Relaxed point defects in Ca2SnO4 (Pbam)

Each is one defect in a periodic cell, named by the atoms that it adds and removes. Nearby atoms may have rearranged, and its site needn't be the most stable one. Unless it was free, the lattice is the bulk crystal's, which may come from another functional.

Cr in place of one Sn atom (Ca24CrO48Sn11, charge +3, atomic moments summing to 0.9 μB), loosely relaxed in r2SCAN:
84
Lattice="5.7442 -9.7152 0 5.7442 9.7152 0 5.7442 0 9.7996" pbc="T T T"
O 4.167 -5.368 0.021
O 7.318 -4.385 0.003
Ca 5.311 -3.135 0.004
Ca 8.133 -1.851 0.01
Ca 2.479 -1.731 0.001
O 4.429 -0.463 0.001
O 7.084 0.423 0.005
O 1.227 0.464 0.013
Ca 3.274 1.747 0.001
Ca 6.129 3.095 0.007
O 7.294 5.345 0.021
O 10.219 -0.486 0.286
O 7.818 -6.742 1.633
Sn 8.622 -4.869 1.633
O 3.602 -2.969 1.633
O 9.419 -2.989 1.633
O 6.482 -1.91 1.633
Cr 11.186 -0.118 1.633
Sn 5.758 -0.014 1.633
O 10.856 1.608 1.633
O 4.964 1.855 1.633
O 7.855 2.963 1.633
Sn 8.597 4.858 1.634
O 6.431 8.15 1.633
O 10.219 -0.486 2.979
O 9.912 4.347 3.245
O 7.293 5.345 3.245
Ca 6.164 -6.63 3.272
O 9.915 -5.334 3.27
O 7.318 -4.385 3.263
Ca 5.311 -3.135 3.261
Ca 11.068 -3.147 3.282
Ca 8.134 -1.851 3.256
O 4.43 -0.464 3.265
O 7.084 0.423 3.26
O 12.715 0.464 3.253
Ca 3.274 1.747 3.265
Ca 8.976 1.792 3.277
Ca 6.129 3.095 3.26
Ca 8.222 7.984 3.264
O 12.251 -1.848 4.847
O 10.691 1.827 4.85
O 7.813 -6.739 4.902
Sn 8.613 -4.86 4.905
O 9.403 -2.976 4.879
O 6.508 -1.892 4.901
Sn 5.752 -0.011 4.879
O 4.971 1.86 4.898
O 7.826 2.987 4.887
Sn 8.602 4.857 4.888
O 9.379 6.732 4.892
Sn 11.598 0.047 4.983
Ca 9.033 -7.936 6.537
O 9.91 -5.33 6.539
O 7.306 -4.38 6.539
Ca 11.076 -3.087 6.538
Ca 8.229 -1.772 6.518
Ca 13.973 -1.773 6.548
O 10.221 -0.473 6.505
O 7.107 0.463 6.494
Ca 9.033 1.779 6.529
Ca 6.143 3.12 6.516
O 9.91 4.385 6.527
O 7.307 5.335 6.527
Ca 11.076 6.628 6.528
O 4.477 -0.473 6.561
O 12.851 0.463 6.572
Ca 11.887 3.12 6.55
Sn 5.855 0.048 8.082
O 10.691 -7.889 8.217
Sn 8.602 -4.859 8.177
O 9.379 -2.984 8.175
O 12.252 -1.892 8.165
O 6.507 -1.847 8.22
Sn 11.496 -0.011 8.186
O 10.715 1.86 8.168
O 7.813 2.976 8.165
O 13.57 2.987 8.179
Sn 8.613 4.855 8.161
O 9.403 6.739 8.187
Ca 11.909 -6.628 9.795
Ca 14.721 1.792 9.789
O 9.915 4.381 9.796
Ca 11.069 6.569 9.784

Cr in place of one Sn atom (Ca64CrO128Sn31, atomic moments summing to 1.8 μB), relaxed in r2SCAN:
224
Lattice="11.4883 -9.7152 0 11.4883 9.7152 0 0 -9.7152 13.0662" pbc="T T T"
Ca 11.909 -6.668 0.016
O 9.935 -5.35 0.013
O 15.673 -5.32 -0.001
O 7.312 -4.397 0.003
O 13.059 -4.393 0
Ca 5.331 -3.09 0
Ca 11.095 -3.107 0
Ca 16.834 -3.094 -0.001
Ca 8.216 -1.769 0.001
Ca 2.45 -1.721 0.019
Ca 19.711 -1.748 0.015
O 4.434 -0.463 0
O 15.931 -0.465 0
O 7.049 0.465 0.001
O 18.555 0.463 0.001
Ca 20.535 1.735 0.027
Ca 3.267 1.75 0.005
Ca 14.762 1.77 0.001
Ca 6.143 3.096 0
Ca 11.883 3.105 0
Ca 17.646 3.091 0.001
O 9.92 4.395 0.002
O 15.664 4.397 0.002
O 7.305 5.323 0.001
O 13.042 5.345 0.011
Ca 11.079 6.665 0.024
O 21.746 -0.465 0.128
O 1.274 0.476 0.071
Cr 11.49 -9.715 1.635
O 10.767 -7.976 1.634
O 7.856 -6.748 1.634
O 13.596 -6.725 1.634
Sn 8.621 -4.865 1.634
Sn 14.366 -4.851 1.633
O 3.632 -2.967 1.633
O 9.401 -2.991 1.634
O 15.144 -2.977 1.634
O 20.868 -2.99 1.634
O 6.519 -1.874 1.634
O 12.272 -1.873 1.633
O 18.016 -1.873 1.634
O 0.721 -1.739 1.633
Sn 5.742 0 1.634
Sn 11.488 0 1.634
Sn 17.234 0 1.633
O 4.961 1.874 1.634
O 10.704 1.873 1.634
O 16.457 1.875 1.633
O 7.832 2.977 1.634
O 13.575 2.991 1.634
Sn 8.611 4.851 1.635
Sn 14.355 4.865 1.634
O 12.718 -9.25 3.137
O 10.217 -10.191 3.195
Ca 9.038 -7.993 3.248
Ca 11.897 -6.664 3.243
Ca 2.441 -1.736 3.24
Ca 14.754 -7.966 3.252
Ca 6.156 -6.625 3.267
Ca 17.631 -6.62 3.269
O 4.176 -5.318 3.264
O 9.934 -5.345 3.256
O 15.671 -5.324 3.266
O 7.313 -4.397 3.265
O 13.056 -4.394 3.265
O 18.792 -4.394 3.269
Ca 5.331 -3.09 3.266
Ca 11.093 -3.104 3.267
Ca 16.833 -3.095 3.268
Ca 8.215 -1.77 3.267
Ca 13.961 -1.758 3.27
Ca 19.71 -1.75 3.262
O 4.42 -0.462 3.266
O 10.18 -0.47 3.271
O 15.928 -0.465 3.266
O 7.045 0.465 3.267
O 12.795 0.47 3.271
O 18.543 0.463 3.268
Ca 9.015 1.757 3.27
Ca 14.76 1.77 3.267
Ca 11.882 3.108 3.268
O 9.918 4.394 3.268
O 13.041 5.351 3.255
Ca 11.068 6.668 3.25
Sn 11.47 -9.722 4.848
O 12.274 -11.581 4.883
O 4.964 -7.841 4.899
O 10.705 -7.846 4.884
O 16.445 -7.842 4.896
O 7.843 -6.743 4.895
O 13.58 -6.745 4.884
Sn 8.624 -4.87 4.896
Sn 14.359 -4.863 4.894
Sn 20.103 -4.857 4.898
Sn 2.863 -4.844 4.893
O 3.642 -2.97 4.892
O 9.4 -2.995 4.898
O 15.139 -2.986 4.901
O 20.882 -2.979 4.896
O 6.52 -1.873 4.898
O 12.269 -1.872 4.905
O 18.014 -1.873 4.899
Sn 5.738 0 4.899
Sn 11.487 0.001 4.909
Sn 17.232 0 4.902
O 10.705 1.874 4.905
O 7.835 2.982 4.902
O 13.574 2.997 4.897
Ca 11.083 -12.809 6.524
Ca 8.21 -11.481 6.534
Ca 13.957 -11.471 6.523
O 10.177 -10.188 6.508
O 15.924 -10.182 6.535
O 7.05 -9.248 6.535
O 12.791 -9.245 6.495
Ca 9.017 -7.958 6.527
Ca 14.763 -7.953 6.531
Ca 6.147 -6.618 6.533
Ca 11.893 -6.627 6.52
Ca 17.635 -6.621 6.533
O 4.175 -5.319 6.528
O 9.926 -5.332 6.535
O 15.665 -5.331 6.53
O 21.411 -5.325 6.532
O 1.562 -4.382 6.532
O 7.312 -4.393 6.53
O 13.052 -4.396 6.528
O 18.797 -4.389 6.534
Ca 5.339 -3.096 6.531
Ca 11.087 -3.096 6.539
Ca 16.828 -3.098 6.532
Ca 8.213 -1.767 6.531
Ca 13.958 -1.76 6.537
O 10.18 -0.47 6.547
O 15.925 -0.468 6.533
O 7.048 0.468 6.53
O 12.794 0.471 6.545
Ca 9.017 1.76 6.539
Ca 14.761 1.768 6.531
Ca 11.889 3.097 6.538
Sn 11.489 -9.716 8.144
O 9.397 -12.703 8.166
O 6.523 -11.591 8.168
O 12.269 -11.587 8.155
Sn 5.744 -9.715 8.167
Sn 17.232 -9.715 8.167
O 4.965 -7.84 8.165
O 10.708 -7.844 8.156
O 16.452 -7.841 8.168
O 2.091 -6.728 8.168
O 7.837 -6.731 8.166
O 13.579 -6.732 8.163
O 19.325 -6.734 8.169
Sn 2.872 -4.854 8.166
Sn 8.618 -4.857 8.168
Sn 14.359 -4.858 8.165
Sn 20.105 -4.861 8.168
O 3.652 -2.981 8.164
O 9.397 -2.983 8.17
O 15.139 -2.984 8.167
O 6.524 -1.874 8.165
O 12.268 -1.871 8.178
Sn 11.488 0.001 8.189
O 10.708 1.873 8.179
Ca 11.894 -16.337 9.81
O 9.926 -15.048 9.801
O 13.054 -14.105 9.801
Ca 11.088 -12.812 9.796
Ca 8.216 -11.483 9.802
Ca 13.959 -11.475 9.795
O 4.438 -10.182 9.799
O 10.183 -10.186 9.788
O 15.929 -10.183 9.803
O 7.052 -9.247 9.8
O 12.796 -9.245 9.786
O 18.541 -9.248 9.798
Ca 9.019 -7.954 9.796
Ca 20.508 -7.96 9.811
Ca 3.278 -7.95 9.8
Ca 14.763 -7.947 9.802
Ca 6.148 -6.617 9.802
Ca 11.889 -6.618 9.795
Ca 17.637 -6.619 9.802
O 4.18 -5.325 9.8
O 9.924 -5.32 9.805
O 15.664 -5.322 9.803
O 7.312 -4.384 9.803
O 13.05 -4.384 9.798
O 18.801 -4.396 9.806
Ca 5.342 -3.094 9.8
Ca 11.083 -3.088 9.814
Ca 16.83 -3.097 9.8
Ca 8.214 -1.762 9.802
Ca 13.959 -1.757 9.806
O 10.186 -0.47 9.838
O 12.799 0.472 9.825
Sn 8.625 -14.587 11.44
Sn 14.362 -14.572 11.435
O 9.402 -12.711 11.437
O 15.142 -12.696 11.432
O 6.524 -11.589 11.434
O 12.271 -11.589 11.429
O 18.019 -11.587 11.437
Sn 5.745 -9.715 11.432
Sn 11.489 -9.716 11.425
Sn 17.238 -9.715 11.434
O 4.963 -7.842 11.434
O 10.707 -7.843 11.429
O 16.456 -7.842 11.436
O 2.095 -6.736 11.437
O 7.838 -6.729 11.433
O 13.576 -6.72 11.436
O 19.334 -6.745 11.442
Sn 8.617 -4.852 11.439
Sn 14.352 -4.845 11.437
O 9.396 -2.971 11.449
O 15.133 -2.972 11.438
O 12.271 -1.869 11.449
O 10.703 -17.564 11.45
Sn 11.506 0.007 11.487
Ca 13.962 -11.472 13.064
O 10.182 -10.184 13.063
O 12.796 -9.246 13.063
Ca 9.016 -7.957 13.064

Cr in place of one Sn atom (Ca64CrO128Sn31, charge -1, atomic moments summing to 2.7 μB), relaxed in r2SCAN:
224
Lattice="11.4883 -9.7152 0 11.4883 9.7152 0 0 -9.7152 13.0662" pbc="T T T"
Ca 11.893 -6.693 0.031
O 9.937 -5.327 -0.001
O 15.678 -5.314 -0.001
O 7.315 -4.389 0.001
O 13.061 -4.386 0.002
Ca 5.329 -3.092 0.001
Ca 16.835 -3.093 -0.001
Ca 8.218 -1.773 -0.001
Ca 2.431 -1.722 0.031
Ca 19.715 -1.738 0.004
O 4.443 -0.473 0.001
O 15.919 -0.465 -0.001
O 21.693 -0.476 0.032
O 1.284 0.477 0.032
O 18.533 0.473 0.002
Ca 3.262 1.738 0.003
Ca 20.546 1.722 0.03
Ca 14.759 1.773 0
Ca 6.142 3.093 -0.001
Ca 17.647 3.092 0.001
O 9.916 4.385 0.002
O 15.662 4.389 0.002
O 13.039 5.327 0
Ca 11.084 6.692 0.031
Cr 11.488 -9.715 1.634
O 10.718 -7.882 1.633
O 7.837 -6.737 1.633
O 13.61 -6.729 1.633
Sn 8.631 -4.872 1.633
Sn 14.366 -4.856 1.634
O 3.651 -2.979 1.634
O 9.402 -2.989 1.633
O 15.143 -2.977 1.634
O 20.855 -2.986 1.634
O 6.529 -1.875 1.633
O 12.268 -1.874 1.633
O 18.011 -1.87 1.634
O 0.771 -1.833 1.633
Sn 5.748 -0.001 1.633
Sn 11.488 0 1.633
Sn 17.229 0.001 1.634
O 4.966 1.87 1.633
O 10.709 1.874 1.633
O 16.447 1.875 1.634
O 7.834 2.977 1.633
O 13.574 2.989 1.634
Sn 8.611 4.856 1.633
Sn 14.345 4.871 1.634
O 10.204 -10.192 3.235
O 12.772 -9.239 3.235
Ca 9.058 -7.993 3.236
Ca 11.893 -6.692 3.236
Ca 2.43 -1.722 3.236
Ca 11.084 6.693 3.236
Ca 14.75 -7.977 3.263
Ca 6.159 -6.624 3.266
Ca 17.63 -6.622 3.267
O 4.173 -5.326 3.266
O 9.937 -5.327 3.267
O 15.678 -5.314 3.269
O 7.315 -4.389 3.265
O 13.061 -4.385 3.264
O 18.787 -4.401 3.268
Ca 5.329 -3.092 3.266
Ca 11.091 -3.107 3.269
Ca 16.835 -3.093 3.268
Ca 8.218 -1.773 3.267
Ca 13.956 -1.763 3.269
Ca 19.715 -1.738 3.264
O 4.443 -0.473 3.265
O 10.181 -0.467 3.269
O 15.919 -0.465 3.269
O 7.057 0.465 3.267
O 12.796 0.467 3.269
O 18.534 0.473 3.265
Ca 9.02 1.763 3.269
Ca 14.759 1.773 3.268
Ca 11.885 3.107 3.27
O 9.916 4.385 3.264
O 13.039 5.327 3.267
Sn 11.488 -9.716 4.841
O 12.274 -11.594 4.907
O 4.962 -7.84 4.902
O 10.703 -7.838 4.907
O 16.453 -7.844 4.9
O 7.841 -6.739 4.897
O 13.588 -6.735 4.897
Sn 8.627 -4.869 4.894
Sn 14.36 -4.86 4.893
Sn 20.105 -4.855 4.893
Sn 2.862 -4.846 4.895
O 3.648 -2.977 4.898
O 9.399 -2.988 4.903
O 15.14 -2.982 4.904
O 20.877 -2.98 4.898
O 6.527 -1.875 4.901
O 12.268 -1.874 4.905
O 18.012 -1.872 4.901
Sn 5.745 -0.001 4.897
Sn 11.488 0 4.906
Sn 17.232 0.001 4.898
O 10.708 1.875 4.905
O 7.837 2.982 4.903
O 13.577 2.988 4.904
Ca 11.084 -12.807 6.522
Ca 8.214 -11.477 6.532
Ca 13.957 -11.471 6.526
O 10.18 -10.186 6.519
O 15.929 -10.184 6.534
O 7.048 -9.247 6.534
O 12.796 -9.246 6.519
Ca 9.02 -7.96 6.525
Ca 14.762 -7.955 6.531
Ca 6.15 -6.618 6.531
Ca 11.893 -6.625 6.522
Ca 17.634 -6.619 6.533
O 4.177 -5.324 6.53
O 9.927 -5.325 6.538
O 15.669 -5.323 6.534
O 21.409 -5.328 6.532
O 1.562 -4.39 6.538
O 7.312 -4.391 6.53
O 13.055 -4.387 6.532
O 18.795 -4.393 6.533
Ca 5.339 -3.097 6.531
Ca 11.087 -3.095 6.54
Ca 16.83 -3.096 6.533
Ca 8.215 -1.764 6.534
Ca 13.957 -1.76 6.538
O 10.183 -0.468 6.542
O 15.924 -0.467 6.534
O 7.052 0.467 6.533
O 12.794 0.469 6.541
Ca 9.019 1.76 6.538
Ca 14.761 1.764 6.534
Ca 11.89 3.096 6.54
Sn 11.488 -9.716 8.141
O 9.394 -12.699 8.164
O 6.524 -11.59 8.167
O 12.269 -11.591 8.163
Sn 5.744 -9.715 8.167
Sn 17.232 -9.715 8.166
O 4.965 -7.84 8.165
O 10.708 -7.841 8.163
O 16.453 -7.84 8.167
O 2.094 -6.731 8.168
O 7.835 -6.733 8.166
O 13.583 -6.732 8.165
O 19.323 -6.733 8.166
Sn 2.873 -4.856 8.167
Sn 8.616 -4.859 8.167
Sn 14.36 -4.856 8.166
Sn 20.104 -4.86 8.166
O 3.654 -2.982 8.167
O 9.394 -2.984 8.168
O 15.142 -2.982 8.167
O 6.524 -1.875 8.165
O 12.269 -1.874 8.17
Sn 11.488 0.001 8.192
O 10.708 1.876 8.17
Ca 11.893 -16.338 9.811
O 9.926 -15.04 9.795
O 13.056 -14.103 9.801
Ca 11.086 -12.812 9.793
Ca 8.215 -11.48 9.799
Ca 13.957 -11.476 9.795
O 4.44 -10.184 9.799
O 10.183 -10.184 9.792
O 15.924 -10.183 9.8
O 7.053 -9.248 9.799
O 12.794 -9.247 9.791
O 18.536 -9.247 9.799
Ca 3.274 -7.954 9.801
Ca 9.02 -7.955 9.795
Ca 14.761 -7.951 9.799
Ca 20.508 -7.959 9.807
Ca 6.146 -6.619 9.8
Ca 11.89 -6.62 9.793
Ca 17.638 -6.618 9.802
O 4.181 -5.323 9.8
O 9.922 -5.328 9.801
O 15.665 -5.324 9.803
O 7.307 -4.392 9.799
O 13.05 -4.39 9.795
O 18.799 -4.391 9.803
Ca 5.343 -3.096 9.8
Ca 11.084 -3.09 9.811
Ca 16.826 -3.097 9.802
Ca 8.215 -1.76 9.802
Ca 13.957 -1.755 9.808
O 10.181 -0.47 9.814
O 12.796 0.47 9.814
Sn 8.626 -14.585 11.438
Sn 14.36 -14.575 11.44
O 9.399 -12.704 11.429
O 15.14 -12.697 11.43
O 6.526 -11.591 11.431
O 12.268 -11.59 11.428
O 18.012 -11.587 11.433
Sn 5.745 -9.717 11.435
Sn 11.488 -9.716 11.427
Sn 17.232 -9.714 11.436
O 4.965 -7.844 11.432
O 10.709 -7.842 11.428
O 16.45 -7.84 11.432
O 22.191 -7.837 11.425
O 2.1 -6.735 11.435
O 7.837 -6.733 11.429
O 13.577 -6.727 11.43
O 19.329 -6.739 11.435
Sn 8.617 -4.855 11.439
Sn 14.35 -4.846 11.439
O 9.389 -2.98 11.436
O 15.136 -2.977 11.436
O 12.274 -1.878 11.426
Sn 11.489 0.001 11.492
Ca 11.091 -12.822 13.063
Ca 13.956 -11.478 13.064
O 10.181 -10.182 13.064
O 7.058 -9.251 13.064
O 12.796 -9.248 13.063
Ca 9.021 -7.952 13.064
Ca 11.885 -6.609 13.064
O 7.298 -4.401 13.064

Cr in place of one Sn atom (Ca64CrO128Sn31, charge +1, atomic moments summing to 0.9 μB), relaxed in r2SCAN:
224
Lattice="11.4883 -9.7152 0 11.4883 9.7152 0 0 -9.7152 13.0662" pbc="T T T"
Ca 11.916 -6.638 0.002
O 9.933 -5.368 0.017
O 15.665 -5.331 0.001
O 7.313 -4.405 0.005
O 13.05 -4.403 -0.001
Ca 5.339 -3.094 0.004
Ca 11.091 -3.102 0.002
Ca 16.828 -3.098 -0.001
Ca 8.215 -1.769 0.002
Ca 13.961 -1.757 0
Ca 19.699 -1.761 0.013
Ca 2.466 -1.73 0.011
O 4.423 -0.46 0
O 15.934 -0.466 0.002
O 7.045 0.465 0.001
O 18.558 0.457 -0.001
Ca 3.269 1.749 0.012
Ca 20.508 1.742 0.01
Ca 9.016 1.756 -0.001
Ca 14.763 1.767 0.002
Ca 6.147 3.095 0
Ca 11.887 3.099 0.003
Ca 17.636 3.096 0.003
O 15.664 4.405 0.005
O 7.314 5.333 0.001
O 13.043 5.364 0.019
Ca 11.067 6.628 0.001
O 1.227 0.46 0.126
O 21.741 -0.461 0.167
Cr 11.449 -9.73 1.636
O 10.827 -8.048 1.633
O 7.869 -6.761 1.633
O 13.578 -6.73 1.634
Sn 8.619 -4.866 1.633
Sn 14.362 -4.855 1.634
O 3.619 -2.954 1.634
O 9.399 -2.995 1.633
O 15.14 -2.982 1.634
O 6.516 -1.876 1.633
O 12.271 -1.875 1.634
O 18.016 -1.877 1.633
O 0.684 -1.655 1.632
Sn 5.745 0.002 1.634
Sn 11.488 -0.001 1.633
Sn 17.234 -0.002 1.633
O 4.957 1.873 1.634
O 10.706 1.873 1.633
O 16.464 1.876 1.633
O 7.836 2.981 1.633
O 13.581 2.993 1.633
Sn 8.616 4.852 1.633
Sn 14.359 4.867 1.633
O 9.405 6.727 1.633
O 10.253 -10.176 3.098
O 12.712 -9.256 3.139
O 9.933 -5.368 3.249
O 13.043 5.363 3.249
Ca 9.019 -7.974 3.255
Ca 14.758 -7.967 3.255
Ca 6.147 -6.619 3.264
Ca 11.915 -6.638 3.265
Ca 17.635 -6.62 3.267
O 4.175 -5.31 3.262
O 15.665 -5.331 3.267
O 7.313 -4.406 3.261
O 13.05 -4.403 3.267
O 18.803 -4.382 3.264
Ca 5.339 -3.095 3.263
Ca 11.091 -3.102 3.264
Ca 16.827 -3.098 3.267
Ca 8.215 -1.769 3.264
Ca 13.961 -1.756 3.268
Ca 19.698 -1.763 3.253
Ca 2.466 -1.732 3.257
O 4.422 -0.46 3.267
O 10.181 -0.472 3.27
O 15.934 -0.466 3.265
O 7.045 0.465 3.266
O 12.796 0.471 3.269
O 18.558 0.456 3.267
Ca 9.016 1.756 3.266
Ca 14.763 1.767 3.264
Ca 11.887 3.098 3.263
O 9.929 4.4 3.267
Ca 11.067 6.626 3.263
O 12.266 -11.578 4.857
Sn 11.5 -9.712 4.865
O 10.7 -7.86 4.857
O 4.969 -7.84 4.894
O 16.447 -7.843 4.896
O 7.845 -6.749 4.885
O 13.576 -6.745 4.887
Sn 8.623 -4.872 4.895
Sn 14.36 -4.862 4.9
Sn 20.105 -4.855 4.899
Sn 2.866 -4.844 4.896
O 3.642 -2.967 4.886
O 9.402 -3 4.891
O 15.138 -2.986 4.899
O 20.89 -2.971 4.882
O 6.52 -1.877 4.894
O 12.269 -1.874 4.902
O 18.017 -1.875 4.895
Sn 5.744 0 4.903
Sn 11.488 0 4.905
Sn 17.233 -0.001 4.902
O 10.708 1.873 4.901
O 7.838 2.986 4.898
O 13.577 2.998 4.892
Ca 11.084 -12.803 6.522
Ca 8.212 -11.479 6.531
Ca 13.957 -11.476 6.525
O 10.188 -10.186 6.489
O 15.923 -10.183 6.534
O 7.055 -9.25 6.533
O 12.794 -9.247 6.497
Ca 9.019 -7.958 6.524
Ca 14.766 -7.951 6.533
Ca 6.147 -6.619 6.53
Ca 11.892 -6.628 6.523
Ca 17.638 -6.62 6.532
O 4.176 -5.319 6.527
O 9.927 -5.338 6.527
O 15.663 -5.332 6.534
O 21.416 -5.317 6.53
O 1.561 -4.378 6.527
O 7.313 -4.397 6.526
O 13.05 -4.399 6.531
O 18.803 -4.383 6.532
Ca 5.342 -3.097 6.529
Ca 11.088 -3.096 6.534
Ca 16.827 -3.096 6.533
Ca 8.215 -1.769 6.53
Ca 13.958 -1.76 6.535
O 10.182 -0.471 6.545
O 15.927 -0.469 6.531
O 7.051 0.468 6.532
O 12.795 0.471 6.544
Ca 9.019 1.76 6.535
Ca 14.762 1.768 6.53
Ca 11.889 3.095 6.533
O 9.401 -12.701 8.164
O 6.525 -11.591 8.168
O 12.268 -11.586 8.151
Sn 5.744 -9.716 8.166
Sn 11.488 -9.717 8.155
Sn 17.233 -9.716 8.166
O 4.965 -7.841 8.164
O 10.708 -7.847 8.152
O 16.453 -7.84 8.169
O 2.087 -6.73 8.168
O 7.84 -6.733 8.163
O 13.575 -6.73 8.165
O 19.328 -6.733 8.169
Sn 2.869 -4.857 8.164
Sn 8.619 -4.859 8.163
Sn 14.357 -4.856 8.17
Sn 20.108 -4.859 8.169
O 3.649 -2.983 8.163
O 9.401 -2.985 8.168
O 15.137 -2.983 8.171
O 6.525 -1.876 8.164
O 12.269 -1.869 8.181
Sn 11.489 0.001 8.179
O 10.709 1.87 8.181
Ca 11.892 -16.342 9.81
O 9.927 -15.053 9.805
O 13.05 -14.113 9.802
Ca 11.088 -12.811 9.799
Ca 8.215 -11.485 9.803
Ca 13.958 -11.476 9.798
O 4.435 -10.183 9.8
O 10.181 -10.187 9.788
O 15.927 -10.184 9.801
O 7.051 -9.248 9.801
O 12.795 -9.245 9.789
O 18.543 -9.249 9.799
Ca 3.278 -7.951 9.8
Ca 9.019 -7.956 9.798
Ca 20.508 -7.958 9.808
Ca 14.762 -7.947 9.803
Ca 6.15 -6.62 9.801
Ca 11.888 -6.62 9.8
Ca 17.635 -6.618 9.803
O 4.175 -5.332 9.8
O 9.927 -5.317 9.802
O 15.664 -5.319 9.807
O 7.314 -4.383 9.8
O 13.049 -4.378 9.806
O 18.802 -4.397 9.806
Ca 5.339 -3.096 9.8
Ca 11.084 -3.086 9.81
Ca 16.83 -3.097 9.803
Ca 8.213 -1.763 9.801
Ca 13.957 -1.76 9.809
O 10.189 -0.469 9.844
O 12.795 0.47 9.836
Sn 8.623 -14.587 11.436
Sn 14.361 -14.577 11.433
O 9.402 -12.715 11.441
O 15.139 -12.701 11.434
O 6.521 -11.592 11.439
O 12.269 -11.59 11.431
O 18.017 -11.59 11.437
Sn 5.744 -9.715 11.431
Sn 11.488 -9.716 11.428
Sn 17.233 -9.716 11.43
O 4.959 -7.843 11.438
O 10.707 -7.843 11.431
O 16.458 -7.839 11.439
O 2.088 -6.744 11.446
O 7.838 -6.729 11.434
O 13.576 -6.716 11.441
O 19.333 -6.748 11.446
Sn 8.617 -4.855 11.432
Sn 14.354 -4.843 11.438
O 9.401 -2.971 11.45
O 15.13 -2.967 11.447
O 10.701 -17.573 11.475
O 12.267 -1.861 11.475
Sn 11.501 0.006 11.47
O 10.181 -10.187 13.064
O 12.796 -9.244 13.064
O 9.928 -5.315 13.065
